Relaxed point defects in ScZr5C6 (C2/m)

Each is one defect in a periodic cell, named by the atoms that it adds and removes. Nearby atoms may have rearranged, and its site needn't be the most stable one. Unless it was free, the lattice is the bulk crystal's, which may come from another functional.

One C vacancy (C29Sc5Zr25, net moment 0.9 μB), relaxed in r2SCAN:
59
Lattice="7.684 0 -5.4322 6.7226 4.9895 5.4307 13.4452 0 10.8613" pbc="T T T"
Zr 6.632 0 -2.651
Zr 9.653 1.738 -2.645
C 4.842 0 -1.385
C 10.572 0 -1.383
C 7.681 1.657 -1.385
Sc 2.972 0 -0.061
Sc 8.643 0 -0.017
Zr 5.766 1.68 0.01
Zr 11.521 1.657 0.016
C 6.708 0 1.376
C 12.467 0 1.356
C 3.831 1.662 1.364
C 9.616 1.686 1.369
C 15.376 1.702 1.364
C 12.512 3.326 1.36
Zr 4.785 0 2.707
Zr 10.566 0 2.72
Zr 16.328 0 2.715
Zr 7.685 1.647 2.697
Zr 13.455 1.667 2.714
Zr 10.555 3.32 2.709
Zr 16.376 3.251 2.786
C 17.266 1.696 4.046
C 14.404 3.333 4.046
C 8.654 0 4.062
C 14.421 0 4.066
C 5.767 1.696 4.086
C 11.517 1.676 4.07
C 8.632 3.331 4.092
Sc 6.719 0 5.426
Sc 12.485 0 5.427
Sc 18.26 0 5.433
Zr 9.594 1.673 5.432
Zr 15.365 1.654 5.448
Zr 6.671 3.235 5.357
Zr 12.488 3.31 5.441
Zr 18.243 3.333 5.447
C 10.556 0 6.806
C 16.309 0 6.792
C 13.45 1.685 6.785
C 19.235 1.663 6.79
C 10.554 3.328 6.794
C 16.339 3.304 6.8
C 22.099 3.288 6.795
Zr 11.527 1.648 8.127
Zr 17.278 1.669 8.14
Zr 14.408 3.343 8.128
Zr 20.177 3.323 8.145
Zr 14.406 0 8.165
C 12.508 0 9.509
C 15.354 1.659 9.523
C 12.49 3.293 9.517
C 18.24 3.313 9.5
C 23.988 3.293 9.477
Zr 13.393 1.755 10.788
Zr 16.316 3.316 10.863
Zr 22.087 3.336 10.878
C 20.172 3.304 12.216
Zr 18.25 3.342 13.558
